Relaxed structures: SbAsTe3

Sheets with different numbers of (100) layers were taken from layered SbAsTe3, stacked as in the bulk. Indices refer to the conventional cell of the ordered crystal (C2/m). Each sheet stands free in vacuum, and its atoms and in-plane lattice relaxed.

SbAsTe3 (C2/m), relaxed in HSE06+D3 (VASP):
{"group": "C2/m", "cell": {"a": 14.635, "b": 4.122, "c": 10.319, "beta": 97.12}, "sites": [["As", "4i", 0.1191, 0.5, 0.4406], ["Sb", "4i", 0.1999, 0, 0.1412], ["Te", "4i", 0.0316, 0, 0.2986], ["Te", "4i", 0.1191, 0.5, 0.9543], ["Te", "4i", 0.2204, 0, 0.6504]]}

A sheet of SbAsTe3 (C2/m), 1 layer, relaxed in HSE06+D3 (VASP):
10
Lattice="4.1111 0 0 0 10.5047 0 0 0 19.4929" pbc="T T F"
Te 0 2.987 6.648
Te 2.056 9.813 7.826
As 2.056 4.259 7.935
Sb 0 1.042 9.052
Te 0 6.442 9.25
Te 2.056 3.036 10.243
Sb 2.056 8.436 10.441
As 0 5.218 11.558
Te 0 10.169 11.667
Te 2.056 6.49 12.845

A sheet of SbAsTe3 (C2/m), 1 layer, relaxed in rVV10 (our DFT code):
10
Lattice="4.2169 0 0 0 10.7091 0 0 0 19.4929" pbc="T T F"
Te 0 3.074 6.616
Te 2.108 10.021 7.765
As 2.108 4.382 7.96
Sb 0 1.065 9.016
Te 0 6.582 9.172
Te 2.108 3.08 10.321
Sb 2.108 8.597 10.477
As 0 5.28 11.532
Te 0 10.35 11.727
Te 2.108 6.588 12.877

A sheet of SbAsTe3 (C2/m), 1 layer, relaxed in r2SCAN+D3(BJ) (our DFT code):
10
Lattice="4.1376 0 0 0 10.553 0 0 0 19.4929" pbc="T T F"
Te 0 3 6.66
Te 2.069 9.883 7.809
As 2.069 4.279 7.969
Sb 0 1.053 9.054
Te 0 6.484 9.209
Te 2.069 3.037 10.284
Sb 2.069 8.468 10.438
As 0 5.242 11.524
Te 0 10.191 11.684
Te 2.069 6.521 12.833

A sheet of SbAsTe3 (C2/m), 2 layers, relaxed in HSE06+D3 (VASP):
20
Lattice="4.115 0 0 0 10.382 0 0 0 26.7762" pbc="T T F"
Te 0 2.92 6.581
Te 2.058 9.588 7.804
As 2.058 4.191 7.865
Sb 0 0.969 8.992
Te 0 6.261 9.291
Te 2.058 2.966 10.187
Sb 2.058 8.265 10.443
As 0 5.023 11.602
Te 0 10.037 11.626
Te 2.058 6.331 12.877
Te 2.058 2.021 13.9
Te 0 8.696 15.15
As 0 3.328 15.174
Sb 2.058 0.087 16.333
Te 2.058 5.386 16.589
Te 0 2.09 17.485
Sb 0 7.382 17.784
As 2.058 4.161 18.911
Te 2.058 9.146 18.972
Te 0 5.431 20.195

A sheet of SbAsTe3 (C2/m), 2 layers, relaxed in rVV10 (our DFT code):
20
Lattice="4.2387 0 0 0 10.5562 0 0 0 26.7762" pbc="T T F"
Te 0 3.074 6.526
Te 2.119 9.819 7.749
As 2.119 4.386 7.853
Sb 0 1.059 8.937
Te 0 6.456 9.248
Te 2.119 3.085 10.228
Sb 2.119 8.479 10.502
As 0 5.118 11.607
Te 0 10.291 11.688
Te 2.119 6.463 12.948
Te 2.119 2.029 13.828
Te 0 8.757 15.088
As 0 3.374 15.169
Sb 2.119 0.013 16.274
Te 2.119 5.407 16.548
Te 0 2.035 17.528
Sb 0 7.433 17.839
As 2.119 4.106 18.923
Te 2.119 9.229 19.027
Te 0 5.418 20.25

A sheet of SbAsTe3 (C2/m), 2 layers, relaxed in r2SCAN+D3(BJ) (our DFT code):
20
Lattice="4.142 0 0 0 10.3905 0 0 0 26.7762" pbc="T T F"
Te 0 2.918 6.564
Te 2.071 9.588 7.779
As 2.071 4.194 7.865
Sb 0 0.96 8.97
Te 0 6.272 9.265
Te 2.071 2.951 10.196
Sb 2.071 8.257 10.456
As 0 4.997 11.578
Te 0 10.042 11.634
Te 2.071 6.316 12.877
Te 2.071 2.042 13.899
Te 0 8.707 15.142
As 0 3.361 15.198
Sb 2.071 0.102 16.32
Te 2.071 5.407 16.58
Te 0 2.087 17.512
Sb 0 7.399 17.806
As 2.071 4.164 18.911
Te 2.071 9.161 18.997
Te 0 5.441 20.212
